Relaxed structures from a DFT study of interstitial S inside the layer in free-standing monolayer TiS3

They can include metastable forms and reference structures, such as a clean host or a free molecule. Learned potentials proposed many of the starting structures, and made any amorphous part.

A slab (S145Ti48, charge -1, net moment 1 μB), relaxed in r2SCAN+rVV10:
193
Lattice="20.407 0 0 0 20.027 0 0 0 22" pbc="T T F"
S 0.001 11.444 7.909
S 3.447 11.454 7.941
S 16.962 11.454 7.941
S 6.791 1.463 8.049
S 10.205 1.464 8.043
S 13.618 1.463 8.049
S 6.791 3.499 8.045
S 10.205 3.499 8.035
S 13.619 3.499 8.044
S 0.001 6.444 7.981
S 3.423 6.448 7.985
S 16.987 6.449 7.985
S 6.824 6.468 7.992
S 10.205 6.47 8.005
S 13.587 6.467 7.992
S 0.002 8.48 7.956
S 3.417 8.484 7.961
S 6.818 8.504 7.99
S 10.205 8.506 7.999
S 13.593 8.504 7.99
S 16.994 8.485 7.962
S 6.836 11.49 7.983
S 10.205 11.494 8.006
S 13.574 11.49 7.983
S 0.002 13.479 7.963
S 3.426 13.49 7.957
S 6.822 13.527 7.996
S 10.205 13.53 8.008
S 13.588 13.527 7.996
S 16.984 13.49 7.957
S -0.001 16.48 7.988
S 3.44 16.507 8.019
S 16.969 16.508 8.02
S 3.373 1.444 8.124
S 17.038 1.444 8.123
S 0.002 3.479 8.081
S 3.375 3.477 8.064
S 17.035 3.478 8.064
S 6.792 16.51 8.068
S 10.204 16.5 8.056
S 13.616 16.51 8.068
S 0.001 18.514 8.124
S 3.424 18.548 8.077
S 6.789 18.544 8.086
S 10.204 18.535 8.055
S 13.619 18.544 8.085
S 16.984 18.549 8.076
S 0.002 1.446 8.165
Ti 1.724 12.437 9.431
Ti 18.686 12.437 9.431
Ti 8.502 2.488 9.542
Ti 11.908 2.488 9.542
Ti 1.713 7.484 9.466
Ti 5.118 7.488 9.484
Ti 8.51 7.492 9.506
Ti 11.901 7.492 9.506
Ti 15.292 7.488 9.484
Ti 18.697 7.484 9.466
Ti 5.122 12.484 9.476
Ti 8.511 12.507 9.511
Ti 11.899 12.507 9.511
Ti 15.287 12.484 9.477
Ti 1.764 17.436 9.511
Ti 18.644 17.44 9.512
Ti 1.693 2.505 9.624
Ti 5.1 2.494 9.559
Ti 15.31 2.494 9.559
Ti 18.717 2.505 9.623
Ti 5.1 17.51 9.596
Ti 8.503 17.516 9.56
Ti 11.905 17.516 9.56
Ti 15.309 17.511 9.595
S 1.716 9.964 10.345
S 18.694 9.964 10.345
S 1.71 5.024 10.428
S 5.109 5.007 10.419
S 8.507 4.992 10.417
S 11.904 4.992 10.417
S 15.301 5.006 10.419
S 18.701 5.024 10.428
S 5.121 9.989 10.369
S 8.511 9.999 10.393
S 11.899 9.998 10.393
S 15.289 9.989 10.369
S 1.749 14.865 10.353
S 18.66 14.865 10.353
S 5.114 14.995 10.412
S 8.507 15.01 10.427
S 11.903 15.009 10.427
S 15.296 14.996 10.413
S 8.5 20.013 10.45
S 11.909 20.013 10.449
S 5.07 0.001 10.498
S 15.339 0 10.497
S 1.623 0.011 10.657
S 18.788 0.01 10.655
S -0.002 16.991 11.121
S 0.002 7.52 11.22
S 3.417 7.51 11.239
S 16.993 7.509 11.239
S 0.002 12.392 11.186
S 3.417 12.454 11.221
S 16.992 12.453 11.221
S 3.426 2.549 11.343
S 6.81 2.499 11.316
S 10.205 2.492 11.306
S 13.6 2.498 11.315
S 16.984 2.547 11.341
S 6.808 7.498 11.266
S 10.205 7.497 11.275
S 13.602 7.498 11.266
S 6.804 12.495 11.265
S 10.205 12.503 11.281
S 13.606 12.495 11.265
S 6.794 17.511 11.338
S 10.205 17.511 11.326
S 13.615 17.511 11.338
S 0.001 2.64 11.39
S 3.335 17.478 11.356
S 17.073 17.479 11.356
Ti 0.002 9.971 12.118
Ti 3.406 9.987 12.128
Ti 17.004 9.986 12.129
Ti 0.001 14.729 12.149
Ti 6.807 5.01 12.185
Ti 10.205 4.997 12.184
Ti 13.603 5.009 12.185
Ti 0.002 5.104 12.202
Ti 3.408 5.061 12.195
Ti 17.003 5.06 12.195
Ti 6.805 9.998 12.152
Ti 10.205 10 12.164
Ti 13.605 9.997 12.152
Ti 3.397 14.926 12.166
Ti 17.012 14.926 12.167
Ti 6.798 14.996 12.188
Ti 10.204 15.005 12.194
Ti 13.61 14.996 12.188
Ti 6.808 20.024 12.224
Ti 10.205 20.005 12.211
Ti 13.601 20.022 12.223
Ti 3.391 0.128 12.294
Ti 17.019 0.124 12.292
Ti 0.001 0.391 12.61
S 0.021 18.026 12.807
S 1.716 6.198 13.613
S 18.694 6.195 13.615
S 1.703 8.982 13.647
S 5.101 8.977 13.642
S 15.309 8.976 13.641
S 18.706 8.983 13.647
S 1.693 11.019 13.6
S 5.09 11.011 13.644
S 15.32 11.01 13.645
S 18.718 11.019 13.6
S 1.629 15.865 13.627
S 18.781 15.863 13.631
S 8.533 1.012 13.705
S 11.876 1.012 13.704
S 5.093 4.01 13.68
S 8.499 3.992 13.695
S 11.911 3.992 13.695
S 15.318 4.009 13.681
S 5.124 6.045 13.706
S 8.513 6.027 13.681
S 11.897 6.027 13.681
S 15.287 6.044 13.706
S 8.501 8.983 13.663
S 11.908 8.983 13.663
S 8.499 11.018 13.662
S 11.911 11.018 13.662
S 1.771 13.814 13.665
S 18.638 13.814 13.665
S 5.126 13.952 13.678
S 8.508 13.977 13.688
S 11.901 13.977 13.688
S 15.282 13.952 13.678
S 5.06 15.986 13.68
S 8.493 16.012 13.7
S 11.917 16.012 13.701
S 15.349 15.986 13.681
S 5.084 19.029 13.717
S 8.497 19.004 13.732
S 11.913 19.004 13.733
S 15.33 19.028 13.718
S 5.198 1.034 13.789
S 15.209 1.033 13.785
S 18.511 1.444 13.838
S 1.886 1.45 13.837
S 1.7 4.169 13.787
S 18.713 4.166 13.784
S 18.64 19.45 14.077
S 1.782 19.457 14.091

A slab (S145Ti48, charge -2), relaxed in r2SCAN+rVV10:
193
Lattice="20.407 0 0 0 20.027 0 0 0 22" pbc="T T F"
S 0.001 11.444 7.905
S 3.446 11.454 7.935
S 16.963 11.454 7.936
S 6.792 1.464 8.045
S 10.205 1.463 8.04
S 13.618 1.464 8.044
S 6.791 3.501 8.042
S 10.205 3.499 8.03
S 13.619 3.5 8.041
S 0.002 6.444 7.977
S 3.423 6.449 7.981
S 16.987 6.449 7.981
S 6.824 6.468 7.987
S 10.206 6.47 8.001
S 13.587 6.468 7.988
S 0.002 8.481 7.951
S 3.417 8.486 7.958
S 6.817 8.505 7.985
S 10.205 8.507 7.993
S 13.593 8.505 7.986
S 16.993 8.486 7.958
S 6.835 11.49 7.977
S 10.205 11.494 8.001
S 13.575 11.49 7.978
S 0.002 13.48 7.957
S 3.427 13.492 7.953
S 6.822 13.528 7.991
S 10.205 13.53 8.002
S 13.588 13.528 7.991
S 16.983 13.492 7.953
S -0.001 16.48 7.981
S 3.439 16.508 8.014
S 16.969 16.508 8.014
S 3.373 1.445 8.119
S 17.038 1.445 8.118
S 0.002 3.48 8.078
S 3.376 3.48 8.062
S 17.035 3.48 8.061
S 6.793 16.511 8.063
S 10.204 16.5 8.052
S 13.615 16.511 8.063
S 0.001 18.514 8.122
S 3.423 18.549 8.075
S 6.788 18.545 8.082
S 10.204 18.536 8.051
S 13.62 18.545 8.081
S 16.985 18.55 8.073
S 0.002 1.445 8.161
Ti 1.724 12.437 9.429
Ti 18.686 12.437 9.429
Ti 8.502 2.488 9.541
Ti 11.908 2.488 9.541
Ti 1.713 7.484 9.465
Ti 5.119 7.489 9.482
Ti 8.51 7.493 9.504
Ti 11.901 7.493 9.504
Ti 15.292 7.489 9.483
Ti 18.697 7.484 9.465
Ti 5.123 12.484 9.474
Ti 8.511 12.507 9.508
Ti 11.899 12.507 9.509
Ti 15.287 12.484 9.475
Ti 1.764 17.435 9.511
Ti 18.644 17.438 9.511
Ti 1.693 2.505 9.623
Ti 5.101 2.495 9.558
Ti 15.31 2.494 9.558
Ti 18.717 2.505 9.622
Ti 5.099 17.51 9.594
Ti 8.503 17.517 9.559
Ti 11.906 17.517 9.559
Ti 15.309 17.511 9.593
S 1.715 9.964 10.343
S 18.695 9.964 10.343
S 1.709 5.024 10.427
S 5.109 5.008 10.418
S 8.507 4.993 10.415
S 11.904 4.993 10.415
S 15.301 5.007 10.418
S 18.702 5.024 10.427
S 5.121 9.99 10.366
S 8.511 9.999 10.389
S 11.899 9.999 10.39
S 15.289 9.99 10.367
S 1.748 14.864 10.351
S 18.66 14.865 10.351
S 5.113 14.996 10.41
S 8.506 15.01 10.425
S 11.903 15.01 10.425
S 15.296 14.996 10.41
S 8.499 20.014 10.448
S 11.91 20.014 10.448
S 5.07 0.003 10.496
S 15.339 0.002 10.495
S 1.625 0.011 10.656
S 18.787 0.01 10.654
S 20.404 16.991 11.119
S 0.002 7.52 11.218
S 3.418 7.51 11.236
S 16.993 7.51 11.237
S 0.001 12.392 11.183
S 3.418 12.454 11.218
S 16.992 12.454 11.219
S 3.427 2.55 11.341
S 6.81 2.499 11.314
S 10.205 2.492 11.304
S 13.6 2.499 11.314
S 16.984 2.548 11.34
S 6.809 7.499 11.263
S 10.205 7.498 11.272
S 13.602 7.499 11.263
S 6.804 12.496 11.262
S 10.205 12.504 11.277
S 13.605 12.496 11.262
S 6.794 17.512 11.336
S 10.204 17.512 11.324
S 13.615 17.512 11.336
S 0.001 2.639 11.388
S 3.337 17.478 11.354
S 17.07 17.479 11.354
Ti 0.002 9.971 12.115
Ti 3.406 9.987 12.125
Ti 6.806 9.999 12.148
Ti 13.605 9.999 12.149
Ti 17.004 9.987 12.126
Ti 0.001 14.729 12.146
Ti 6.808 5.012 12.182
Ti 10.206 4.998 12.181
Ti 13.603 5.01 12.182
Ti 0.002 5.104 12.201
Ti 3.408 5.062 12.193
Ti 17.003 5.06 12.193
Ti 10.205 10.001 12.16
Ti 3.397 14.927 12.163
Ti 17.012 14.927 12.163
Ti 6.798 14.998 12.184
Ti 10.204 15.006 12.191
Ti 13.61 14.998 12.184
Ti 6.809 20.025 12.222
Ti 10.205 20.005 12.208
Ti 13.601 20.023 12.221
Ti 3.392 0.13 12.291
Ti 17.019 0.126 12.289
Ti 0.002 0.394 12.606
S 0.027 18.028 12.804
S 1.713 6.203 13.606
S 18.696 6.199 13.61
S 5.103 8.976 13.639
S 15.307 8.975 13.639
S 1.692 11.023 13.595
S 5.089 11.011 13.646
S 15.321 11.01 13.646
S 18.718 11.023 13.595
S 1.628 15.866 13.626
S 18.781 15.868 13.627
S 8.532 1.014 13.705
S 11.875 1.013 13.704
S 5.097 4.009 13.679
S 8.5 3.993 13.696
S 11.911 3.993 13.696
S 15.316 4.008 13.68
S 5.122 6.045 13.709
S 8.513 6.029 13.681
S 11.898 6.029 13.681
S 15.289 6.044 13.707
S 1.705 8.985 13.651
S 8.502 8.984 13.663
S 11.908 8.984 13.663
S 18.705 8.985 13.652
S 8.499 11.02 13.661
S 11.911 11.019 13.661
S 1.771 13.814 13.667
S 18.638 13.818 13.669
S 5.127 13.95 13.675
S 8.508 13.978 13.687
S 11.901 13.977 13.687
S 15.282 13.951 13.675
S 5.06 15.986 13.683
S 8.493 16.014 13.7
S 11.916 16.013 13.7
S 15.349 15.986 13.682
S 5.084 19.028 13.715
S 8.498 19.005 13.733
S 11.915 19.004 13.734
S 15.333 19.028 13.717
S 5.197 1.034 13.791
S 15.207 1.033 13.786
S 18.51 1.448 13.835
S 1.883 1.457 13.834
S 1.704 4.174 13.794
S 18.711 4.169 13.791
S 1.783 19.464 14.095
S 18.647 19.453 14.077

A slab (S145Ti48), relaxed in r2SCAN+rVV10:
193
Lattice="20.407 0 0 0 20.027 0 0 0 22" pbc="T T F"
S 3.402 6.483 7.148
S 20.404 6.483 7.148
S -0.001 8.518 7.146
S 3.403 8.517 7.146
S 6.805 8.515 7.149
S 17.003 8.515 7.149
S -0.001 11.493 7.142
S 3.402 11.493 7.142
S 6.805 11.488 7.147
S 10.205 11.49 7.149
S 13.604 11.49 7.149
S 17.003 11.489 7.147
S -0.001 13.528 7.145
S 3.402 13.528 7.145
S 6.806 13.523 7.144
S 10.205 13.524 7.15
S 13.603 13.524 7.149
S 17.003 13.523 7.144
S 3.397 16.503 7.15
S 6.808 16.494 7.15
S 6.811 18.529 7.144
S 17 18.529 7.144
S -0.001 1.475 7.179
S 3.399 1.475 7.178
S 6.795 1.476 7.171
S 10.2 1.478 7.16
S 13.606 1.478 7.16
S 17.011 1.476 7.172
S 0.003 3.509 7.177
S 3.401 3.509 7.177
S 6.798 3.51 7.167
S 10.203 3.512 7.161
S 13.607 3.512 7.161
S 17.012 3.51 7.167
S 6.804 6.481 7.152
S 10.204 6.482 7.155
S 13.603 6.482 7.155
S 17.002 6.481 7.152
S 10.204 8.516 7.154
S 13.604 8.516 7.154
S 0.003 16.503 7.15
S 10.205 16.498 7.152
S 13.604 16.498 7.152
S 17 16.494 7.15
S 0.003 18.537 7.157
S 3.401 18.537 7.157
S 10.207 18.533 7.155
S 13.603 18.533 7.155
Ti 1.7 7.503 8.646
Ti 5.103 7.501 8.648
Ti 18.705 7.502 8.648
Ti 1.701 12.509 8.644
Ti 5.104 12.507 8.644
Ti 8.504 12.506 8.648
Ti 15.304 12.507 8.649
Ti 18.705 12.507 8.644
Ti 5.109 17.508 8.643
Ti 18.7 17.508 8.644
Ti 1.701 2.492 8.676
Ti 5.101 2.495 8.676
Ti 8.503 2.496 8.663
Ti 11.904 2.495 8.659
Ti 15.306 2.496 8.663
Ti 18.708 2.496 8.676
Ti 8.503 7.5 8.654
Ti 11.904 7.5 8.655
Ti 15.304 7.5 8.654
Ti 11.904 12.506 8.65
Ti 1.701 17.521 8.661
Ti 8.506 17.513 8.653
Ti 11.905 17.514 8.655
Ti 15.303 17.513 8.654
S 1.7 10.009 9.537
S 5.103 10.005 9.539
S 8.504 10.004 9.544
S 11.904 10.004 9.546
S 15.304 10.004 9.544
S 18.705 10.006 9.539
S 1.701 15.018 9.543
S 5.104 15.007 9.54
S 8.505 15.01 9.544
S 11.905 15.01 9.545
S 15.304 15.01 9.544
S 18.705 15.008 9.541
S 5.121 20.005 9.55
S 11.905 20.018 9.55
S 1.701 0.017 9.575
S 1.7 5.003 9.551
S 5.103 4.997 9.554
S 8.502 4.998 9.554
S 11.904 4.997 9.553
S 15.305 4.998 9.554
S 18.704 4.998 9.554
S 8.505 20.018 9.552
S 15.305 20.018 9.553
S 18.689 20.006 9.55
S 6.805 2.494 10.435
S 10.204 2.494 10.428
S 13.604 2.494 10.428
S 17.003 2.494 10.435
S 3.402 7.509 10.412
S 6.801 7.503 10.419
S 10.203 7.501 10.422
S 13.604 7.501 10.422
S 17.006 7.503 10.419
S 20.405 7.509 10.412
S -0.001 12.508 10.409
S 3.403 12.508 10.409
S 6.803 12.507 10.414
S 10.204 12.507 10.417
S 13.605 12.507 10.417
S 17.006 12.508 10.414
S 3.418 17.506 10.411
S 6.806 17.511 10.42
S 10.205 17.513 10.421
S 13.604 17.514 10.422
S 17.004 17.512 10.42
S 20.392 17.506 10.412
S 0.002 2.49 10.453
S 3.399 2.49 10.452
Ti 0.002 5.02 11.32
Ti 3.398 5.019 11.321
Ti 6.799 5.002 11.323
Ti 10.202 4.999 11.32
Ti 13.605 4.999 11.32
Ti 17.008 5.003 11.323
Ti 0 10.009 11.305
Ti 3.401 10.009 11.305
Ti 6.801 10.006 11.309
Ti 10.203 10.004 11.313
Ti 13.605 10.004 11.313
Ti 17.006 10.006 11.309
Ti 0.001 15.007 11.311
Ti 3.401 15.007 11.311
Ti 6.803 15.007 11.309
Ti 10.204 15.009 11.312
Ti 13.605 15.009 11.313
Ti 17.006 15.007 11.31
Ti 3.457 20.003 11.311
Ti 6.815 20.015 11.327
Ti 10.207 20.018 11.318
Ti 13.602 20.018 11.318
Ti 16.993 20.017 11.327
Ti 20.352 20.007 11.312
S 1.695 18.896 12.658
S 5.109 1.005 12.819
S 8.51 1.005 12.826
S 11.906 1.007 12.82
S 15.302 1.006 12.827
S 18.708 1.005 12.824
S 1.697 4.022 12.801
S 5.093 3.994 12.825
S 8.5 3.983 12.821
S 11.903 3.983 12.821
S 15.305 3.984 12.821
S 18.711 3.994 12.823
S 5.107 6.028 12.822
S 8.506 6.018 12.821
S 11.904 6.017 12.819
S 15.303 6.019 12.821
S 18.702 6.028 12.823
S 1.701 6.053 12.811
S 1.7 8.988 12.799
S 5.098 8.993 12.81
S 8.5 8.988 12.811
S 11.904 8.988 12.813
S 15.307 8.988 12.811
S 18.709 8.993 12.809
S 1.701 11.022 12.813
S 5.101 11.027 12.804
S 8.502 11.022 12.811
S 11.904 11.022 12.812
S 15.306 11.022 12.811
S 18.707 11.027 12.805
S 1.701 13.964 12.78
S 5.101 13.993 12.815
S 8.503 13.99 12.811
S 11.904 13.992 12.813
S 15.305 13.99 12.811
S 18.707 13.993 12.814
S 1.702 16.002 12.842
S 5.103 16.027 12.804
S 8.502 16.024 12.812
S 11.905 16.026 12.813
S 15.308 16.025 12.812
S 18.707 16.027 12.805
S 5.115 18.997 12.841
S 8.512 18.996 12.82
S 11.903 18.999 12.818
S 15.293 18.997 12.82
S 18.686 18.997 12.836
S 1.716 0.914 12.994
S 1.742 1.446 14.858

A slab (S145Ti48), relaxed in HSE06:
193
Lattice="20.373 0 0 0 20.0266 0 0 0 22" pbc="T T F"
S 0 11.498 7.15
S 3.396 11.498 7.15
S 0.001 1.479 7.185
S 3.395 1.479 7.185
S 6.784 1.481 7.175
S 10.184 1.483 7.162
S 13.585 1.483 7.163
S 16.985 1.481 7.176
S 0.003 3.504 7.183
S 3.394 3.504 7.183
S 6.785 3.506 7.171
S 10.185 3.508 7.164
S 13.584 3.508 7.164
S 16.984 3.505 7.171
S -0.001 6.488 7.154
S 3.397 6.488 7.155
S 6.793 6.486 7.158
S 10.187 6.487 7.159
S 13.581 6.487 7.159
S 16.975 6.486 7.157
S -0.001 8.513 7.152
S 3.397 8.513 7.152
S 6.793 8.511 7.155
S 10.187 8.512 7.158
S 13.581 8.512 7.158
S 16.975 8.511 7.154
S 6.793 11.493 7.153
S 10.187 11.494 7.154
S 13.582 11.494 7.154
S 16.976 11.494 7.153
S 0 13.523 7.153
S 3.396 13.523 7.153
S 6.794 13.518 7.151
S 10.188 13.519 7.155
S 13.581 13.519 7.155
S 16.975 13.519 7.151
S 0.006 16.508 7.161
S 3.39 16.508 7.16
S 6.794 16.498 7.156
S 10.187 16.502 7.156
S 13.582 16.502 7.156
S 16.975 16.498 7.157
S 0.003 18.533 7.166
S 3.393 18.533 7.166
S 6.797 18.524 7.151
S 10.189 18.527 7.159
S 13.581 18.527 7.159
S 16.972 18.523 7.151
Ti 11.884 2.496 8.648
Ti 1.698 7.503 8.639
Ti 5.094 7.502 8.641
Ti 8.489 7.5 8.644
Ti 11.884 7.5 8.645
Ti 15.279 7.5 8.644
Ti 18.674 7.502 8.64
Ti 1.698 12.509 8.638
Ti 5.095 12.507 8.637
Ti 8.49 12.506 8.64
Ti 11.884 12.506 8.641
Ti 15.279 12.506 8.64
Ti 18.674 12.508 8.637
Ti 5.1 17.508 8.638
Ti 8.491 17.512 8.644
Ti 11.885 17.513 8.644
Ti 15.278 17.512 8.644
Ti 18.67 17.508 8.639
Ti 1.698 2.492 8.67
Ti 5.092 2.496 8.668
Ti 8.488 2.496 8.652
Ti 15.28 2.496 8.652
Ti 18.677 2.496 8.667
Ti 1.698 17.522 8.658
S 1.698 5.003 9.544
S 5.094 4.998 9.546
S 8.488 4.998 9.545
S 11.884 4.997 9.542
S 15.28 4.998 9.544
S 18.674 4.998 9.545
S 1.698 10.009 9.531
S 5.095 10.006 9.532
S 8.49 10.004 9.536
S 11.884 10.004 9.537
S 15.279 10.004 9.536
S 18.674 10.006 9.532
S 1.698 15.02 9.539
S 5.095 15.007 9.535
S 8.491 15.01 9.536
S 11.885 15.01 9.536
S 15.278 15.01 9.536
S 18.674 15.008 9.535
S 5.111 20.005 9.543
S 8.491 20.017 9.542
S 11.885 20.017 9.539
S 15.279 20.017 9.542
S 18.66 20.006 9.544
S 1.698 0.022 9.574
S 0.001 2.491 10.434
S 3.395 2.49 10.434
S 6.795 2.493 10.414
S 10.188 2.494 10.406
S 13.581 2.494 10.405
S 16.974 2.494 10.414
S -0.002 7.509 10.394
S 3.397 7.509 10.394
S 6.79 7.503 10.399
S 10.186 7.501 10.401
S 13.582 7.501 10.401
S 16.978 7.503 10.399
S -0.001 12.509 10.392
S 3.397 12.509 10.392
S 6.792 12.507 10.395
S 10.187 12.507 10.397
S 13.582 12.507 10.397
S 16.977 12.508 10.395
S 3.412 17.508 10.397
S 6.795 17.511 10.401
S 10.188 17.513 10.4
S 13.581 17.513 10.4
S 16.974 17.511 10.401
S 20.357 17.509 10.397
Ti 0.002 5.019 11.302
Ti 3.393 5.018 11.303
Ti 6.788 5.003 11.303
Ti 10.186 4.999 11.299
Ti 13.582 4.999 11.299
Ti 16.979 5.004 11.303
Ti 0.001 10.008 11.288
Ti 3.395 10.008 11.288
Ti 6.791 10.005 11.291
Ti 10.186 10.004 11.293
Ti 13.582 10.004 11.293
Ti 16.978 10.006 11.291
Ti 0 15.007 11.296
Ti 3.396 15.006 11.295
Ti 6.792 15.006 11.292
Ti 10.187 15.008 11.293
Ti 13.582 15.008 11.293
Ti 16.977 15.007 11.292
Ti 3.452 20.005 11.298
Ti 6.806 20.014 11.306
Ti 10.19 20.017 11.297
Ti 13.578 20.018 11.297
Ti 16.963 20.016 11.306
Ti 20.317 20.009 11.298
S 1.694 18.901 12.629
S 1.698 13.966 12.748
S 5.105 1 12.784
S 8.497 1 12.791
S 11.885 1.002 12.785
S 15.274 1.001 12.791
S 18.669 1 12.788
S 1.696 4.019 12.764
S 5.088 4 12.792
S 8.488 3.989 12.787
S 11.884 3.987 12.786
S 15.28 3.989 12.786
S 18.679 4 12.79
S 1.698 6.04 12.783
S 5.099 6.024 12.788
S 8.492 6.013 12.787
S 11.884 6.012 12.784
S 15.276 6.014 12.787
S 18.67 6.025 12.789
S 1.698 8.989 12.766
S 5.091 8.997 12.778
S 8.487 8.992 12.778
S 11.884 8.993 12.78
S 15.282 8.993 12.778
S 18.678 8.997 12.778
S 1.698 11.014 12.783
S 5.093 11.022 12.772
S 8.488 11.017 12.778
S 11.884 11.017 12.779
S 15.28 11.017 12.778
S 18.675 11.022 12.773
S 5.094 13.997 12.784
S 8.49 13.994 12.778
S 11.884 13.996 12.779
S 15.279 13.995 12.778
S 18.675 13.997 12.783
S 1.699 15.992 12.816
S 5.096 16.022 12.773
S 8.489 16.019 12.779
S 11.885 16.021 12.779
S 15.281 16.02 12.779
S 18.674 16.021 12.775
S 5.11 19.002 12.809
S 8.5 19.001 12.786
S 11.884 19.004 12.783
S 15.268 19.002 12.786
S 18.655 19.002 12.804
S 1.712 0.898 12.982
S 1.738 1.418 14.85

A slab (S145Ti48, charge +2), relaxed in HSE06:
193
Lattice="20.373 0 0 0 20.0266 0 0 0 22" pbc="T T F"
S 6.779 1.491 7.92
S 10.189 1.498 7.876
S 13.601 1.501 7.876
S 17.013 1.493 7.928
S 0.023 3.53 7.946
S 3.415 3.521 7.938
S 6.789 3.515 7.913
S 10.191 3.523 7.883
S 13.597 3.525 7.885
S 16.998 3.517 7.906
S 0.004 6.497 7.919
S 3.4 6.499 7.914
S 6.791 6.498 7.907
S 10.182 6.498 7.9
S 13.577 6.494 7.898
S 16.975 6.491 7.907
S 0.003 8.519 7.903
S 3.406 8.522 7.904
S 6.796 8.521 7.907
S 10.186 8.52 7.902
S 13.579 8.516 7.899
S 16.972 8.513 7.896
S 3.393 11.487 7.92
S 6.778 11.498 7.915
S 10.166 11.488 7.909
S 13.56 11.479 7.9
S 16.96 11.468 7.901
S 20.369 11.472 7.909
S 3.386 13.509 7.927
S 6.779 13.52 7.924
S 10.172 13.511 7.909
S 13.568 13.501 7.904
S 16.966 13.49 7.91
S 20.365 13.494 7.926
S 6.75 16.498 7.937
S 10.162 16.483 7.896
S 13.569 16.475 7.889
S 16.963 16.461 7.904
S 10.168 18.508 7.891
S 13.571 18.5 7.888
S 16.966 18.487 7.908
S 0.028 1.509 7.999
S 3.391 1.497 7.967
S 0.003 16.461 8.016
S 3.385 16.477 7.984
S 0.003 18.483 8.039
S 3.382 18.501 7.979
S 6.757 18.522 7.95
Ti 5.126 2.512 9.43
Ti 8.504 2.509 9.376
Ti 11.881 2.511 9.36
Ti 15.261 2.515 9.38
Ti 18.651 2.541 9.404
Ti 1.758 2.558 9.434
Ti 1.711 7.522 9.39
Ti 5.106 7.513 9.395
Ti 8.492 7.509 9.389
Ti 11.878 7.506 9.383
Ti 15.268 7.504 9.384
Ti 18.667 7.517 9.384
Ti 1.698 12.474 9.403
Ti 5.094 12.499 9.409
Ti 8.48 12.502 9.4
Ti 11.865 12.493 9.389
Ti 15.254 12.479 9.385
Ti 18.655 12.463 9.389
Ti 18.59 17.442 9.404
Ti 8.487 17.501 9.393
Ti 11.862 17.494 9.372
Ti 15.234 17.477 9.382
Ti 1.756 17.457 9.465
Ti 5.109 17.504 9.467
S 11.895 20.017 10.24
S 15.258 20.016 10.244
S 5.115 0.004 10.344
S 1.722 5.041 10.321
S 5.104 5.009 10.307
S 8.495 5.004 10.282
S 11.887 5 10.274
S 15.282 4.996 10.287
S 18.67 5.034 10.312
S 1.701 9.996 10.298
S 5.095 10.007 10.3
S 8.484 10.006 10.295
S 11.875 10.001 10.29
S 15.266 9.991 10.289
S 18.663 9.991 10.293
S 18.643 14.938 10.325
S 5.08 15.014 10.334
S 8.474 15.011 10.298
S 11.867 15.004 10.281
S 15.258 14.987 10.29
S 1.773 19.97 10.345
S 8.532 20.021 10.256
S 18.651 19.959 10.317
S 1.69 14.974 10.356
S 10.204 2.5 11.13
S 13.581 2.496 11.13
S 10.188 7.501 11.149
S 13.576 7.496 11.145
S 16.968 7.5 11.148
S 13.565 12.496 11.15
S 10.186 17.511 11.144
S 13.568 17.504 11.141
S 3.416 2.519 11.21
S 6.822 2.51 11.16
S 16.979 2.495 11.156
S 0.018 2.775 11.213
S -0.001 7.524 11.151
S 3.407 7.514 11.156
S 6.798 7.506 11.156
S 20.359 12.449 11.159
S 3.393 12.495 11.169
S 6.787 12.508 11.168
S 10.177 12.506 11.156
S 16.952 12.474 11.151
S 6.801 17.514 11.184
S 16.943 17.485 11.165
S 20.277 17.148 11.259
S 3.366 17.516 11.256
Ti 0.061 0.582 11.677
Ti 6.87 0.025 12.027
Ti 10.193 5.004 12.04
Ti 13.574 5.003 12.041
Ti 13.548 14.987 12.045
Ti 10.207 20.023 12.016
Ti 13.538 20.008 12.007
Ti 16.865 20.015 12.003
Ti 3.423 5.042 12.083
Ti 6.813 5.016 12.056
Ti 16.963 5.031 12.062
Ti 0.011 5.134 12.11
Ti 3.401 9.998 12.063
Ti 6.793 10.004 12.061
Ti 10.18 10.001 12.055
Ti 13.567 9.994 12.051
Ti 16.96 9.983 12.053
Ti 20.369 9.983 12.059
Ti 20.35 14.813 12.142
Ti 16.927 14.923 12.066
Ti 3.401 14.965 12.11
Ti 6.794 15.004 12.078
Ti 10.173 15.005 12.051
Ti 3.506 0.048 12.218
S 20.334 18.427 12.887
S 8.538 1.016 13.524
S 11.879 1.003 13.504
S 15.194 1.027 13.469
S 5.111 4.007 13.543
S 8.503 3.995 13.535
S 11.891 3.986 13.525
S 15.289 4.007 13.548
S 18.688 4.019 13.528
S 8.511 6.018 13.533
S 11.886 6.009 13.526
S 15.256 6.029 13.524
S 5.094 8.989 13.544
S 8.486 8.991 13.543
S 11.874 8.986 13.537
S 15.266 8.986 13.547
S 18.664 8.955 13.518
S 1.69 11.006 13.534
S 5.09 11.011 13.548
S 8.489 11.014 13.543
S 11.882 11.008 13.539
S 15.272 11.008 13.527
S 8.495 13.995 13.547
S 11.862 13.99 13.533
S 11.872 16.013 13.534
S 15.256 15.997 13.519
S 8.587 19.021 13.514
S 11.917 19.006 13.513
S 18.527 0.888 13.565
S 1.614 0.993 13.569
S 5.205 1.023 13.63
S 1.709 4.071 13.593
S 5.126 6.029 13.562
S 18.639 6.039 13.606
S 1.73 6.093 13.563
S 1.694 8.987 13.551
S 18.667 10.974 13.553
S 1.726 13.901 13.611
S 18.601 13.857 13.593
S 5.117 13.982 13.578
S 15.224 13.974 13.562
S 1.666 15.923 13.6
S 18.631 15.875 13.585
S 5.076 16.006 13.576
S 8.483 16.019 13.553
S 5.351 19.038 13.571
S 15.278 19.035 13.562
S 18.41 18.896 13.725
S 2.416 19.239 14.124
